Relaxed structures: I4/mmm BaO2(001) on Pa-3 FeS2(100)

2 cells of BaO2(001) on 1 of FeS2(100), with [1-10] along [010]; the film is strained by +0.5% and +0.5% in the plane and +0.1% along its normal. The learned potential PET-MAD placed the film on the substrate, for up to three pairs of terminations. DFT then relaxed up to 6 Å on each side of the interface, with the rest of the substrate held and the rest of the film rigid, and the same atoms of each slab alone.

The interface (12 Ba, 18 Fe, 24 O and 36 S atoms), relaxed in r2SCAN+rVV10:
90
Lattice="5.3892 0 0 0 5.3892 0 0 0 57.6" pbc="T T F"
S 4.743 2.061 6.885
S 3.337 4.755 6.889
Fe 5.34 0.066 7.605
Fe 2.745 2.758 7.606
S 2.064 0.661 8.025
S 0.63 3.357 8.022
S 4.77 0.629 9.557
S 3.316 3.322 9.557
Fe 5.384 2.689 10.168
Fe 2.704 5.382 10.169
S 2.068 2.064 10.784
S 0.629 4.759 10.785
S 4.77 2.075 12.229
S 3.314 4.77 12.229
Fe 0 0 12.848
Fe 2.695 2.695 12.848
S 2.075 0.619 13.467
S 0.619 3.314 13.467
S 4.77 0.619 14.923
S 3.314 3.314 14.923
Fe 2.695 0 15.542
Fe 0 2.695 15.542
S 2.075 2.075 16.161
S 0.619 4.77 16.161
S 4.77 2.075 17.618
S 3.314 4.77 17.618
Fe 0 0 18.237
Fe 2.695 2.695 18.237
S 2.075 0.619 18.856
S 0.619 3.314 18.856
S 4.77 0.619 20.312
S 3.314 3.314 20.312
Fe 2.695 0 20.931
Fe 0 2.695 20.931
S 2.075 2.075 21.55
S 0.619 4.77 21.55
S 4.77 2.075 23.007
S 3.314 4.77 23.007
Fe 0 0 23.626
Fe 2.695 2.695 23.626
S 2.075 0.619 24.245
S 0.619 3.314 24.245
S 4.765 0.617 25.692
S 3.319 3.312 25.692
Fe 5.389 2.686 26.317
Fe 2.695 5.38 26.317
S 2.073 2.062 26.934
S 0.621 4.756 26.934
S 4.759 2.034 28.445
S 3.324 4.728 28.446
Fe 2.656 2.629 28.923
Fe 0.037 5.323 28.923
S 2.054 0.645 29.587
S 0.639 3.339 29.587
O 5.379 0.57 31.926
O 2.682 3.262 31.928
Ba 2.678 0.527 32.73
Ba 5.385 3.222 32.728
O 5.343 0.505 33.416
O 2.724 3.2 33.418
O 2.675 0.508 35.378
O 5.388 3.202 35.378
Ba 5.375 0.508 36.108
Ba 2.686 3.203 36.108
O 2.683 0.505 36.857
O 5.378 3.2 36.857
O 5.378 0.505 38.775
O 2.683 3.2 38.775
Ba 2.683 0.505 39.52
Ba 5.378 3.2 39.52
O 5.378 0.505 40.266
O 2.683 3.2 40.266
O 2.683 0.505 42.184
O 5.378 3.2 42.184
Ba 5.378 0.505 42.929
Ba 2.683 3.2 42.929
O 2.683 0.505 43.675
O 5.378 3.2 43.675
O 5.378 0.505 45.593
O 2.683 3.2 45.593
Ba 2.679 0.502 46.328
Ba 5.373 3.196 46.328
O 5.373 0.506 47.072
O 2.678 3.2 47.072
O 2.679 0.499 48.964
O 5.374 3.194 48.964
Ba 5.374 0.495 49.701
Ba 2.679 3.189 49.701
O 2.678 0.495 50.458
O 5.373 3.19 50.458

The strained slab of I4/mmm BaO2(001) alone (12 Ba and 24 O atoms), relaxed in r2SCAN+rVV10:
36
Lattice="5.3892 0 0 0 5.3892 0 0 0 32" pbc="T T F"
O 5.373 0.439 6.754
O 2.679 3.134 6.754
Ba 2.679 0.439 7.525
Ba 5.373 3.133 7.524
O 5.373 0.44 8.243
O 2.678 3.135 8.243
O 2.679 0.443 10.154
O 5.373 3.138 10.154
Ba 5.375 0.442 10.892
Ba 2.68 3.137 10.892
O 2.681 0.444 11.632
O 5.375 3.138 11.632
O 5.375 0.444 13.55
O 2.681 3.138 13.55
Ba 2.681 0.444 14.295
Ba 5.375 3.138 14.295
O 5.375 0.444 15.041
O 2.681 3.138 15.041
O 2.681 0.444 16.959
O 5.375 3.138 16.959
Ba 5.375 0.444 17.704
Ba 2.681 3.138 17.704
O 2.681 0.444 18.45
O 5.375 3.138 18.45
O 5.375 0.444 20.368
O 2.681 3.138 20.368
Ba 2.676 0.44 21.103
Ba 5.371 3.135 21.103
O 5.37 0.444 21.847
O 2.676 3.139 21.847
O 2.677 0.438 23.739
O 5.371 3.132 23.739
Ba 5.371 0.433 24.476
Ba 2.677 3.128 24.476
O 2.676 0.434 25.234
O 5.371 3.128 25.234
